Relaxed crystal structures

TlIn3S5 (P21/m), relaxed in r2SCAN:
{"group": "P2_1/m", "cell": {"a": 12.866, "b": 3.88, "c": 9.319, "beta": 108.07}, "sites": [["Tl", "2e", 0.3289, 0.25, 0.0723], ["In", "2e", 0.0504, 0.25, 0.1785], ["In", "2e", 0.1733, 0.25, 0.6251], ["In", "2e", 0.6112, 0.25, 0.462], ["S", "2e", 0.8733, 0.25, 0.953], ["S", "2e", 0.248, 0.25, 0.4059], ["S", "2e", 0.9913, 0.25, 0.6549], ["S", "2e", 0.7113, 0.25, 0.2454], ["S", "2e", 0.5189, 0.25, 0.6738]]}

TlIn3S5 (C2/m), relaxed in r2SCAN:
{"group": "C2/m", "cell": {"a": 20.587, "b": 3.86, "c": 12.926, "beta": 121.53}, "sites": [["Tl", "4i", 0.7627, 0, 0.2013], ["In", "2a", 0, 0, 0], ["In", "2c", 0, 0, 0.5], ["In", "4i", 0.4537, 0, 0.1947], ["In", "4i", 0.6626, 0, 0.4014], ["S", "4i", 0.5643, 0, 0.1565], ["S", "4i", 0.887, 0, 0.0502], ["S", "4i", 0.0725, 0, 0.3894], ["S", "4i", 0.4128, 0, 0.3442], ["S", "4i", 0.761, 0, 0.6291]]}

PbIn2S4 (Cmcm), relaxed in r2SCAN:
{"group": "Cmcm", "cell": {"a": 3.919, "b": 12.773, "c": 12.706}, "sites": [["Pb", "4c", 0, 0.402, 0.25], ["In", "8f", 0, 0.1408, 0.0653], ["S", "4c", 0, 0.0586, 0.25], ["S", "4b", 0, 0.5, 0], ["S", "8f", 0, 0.2291, 0.6141]]}
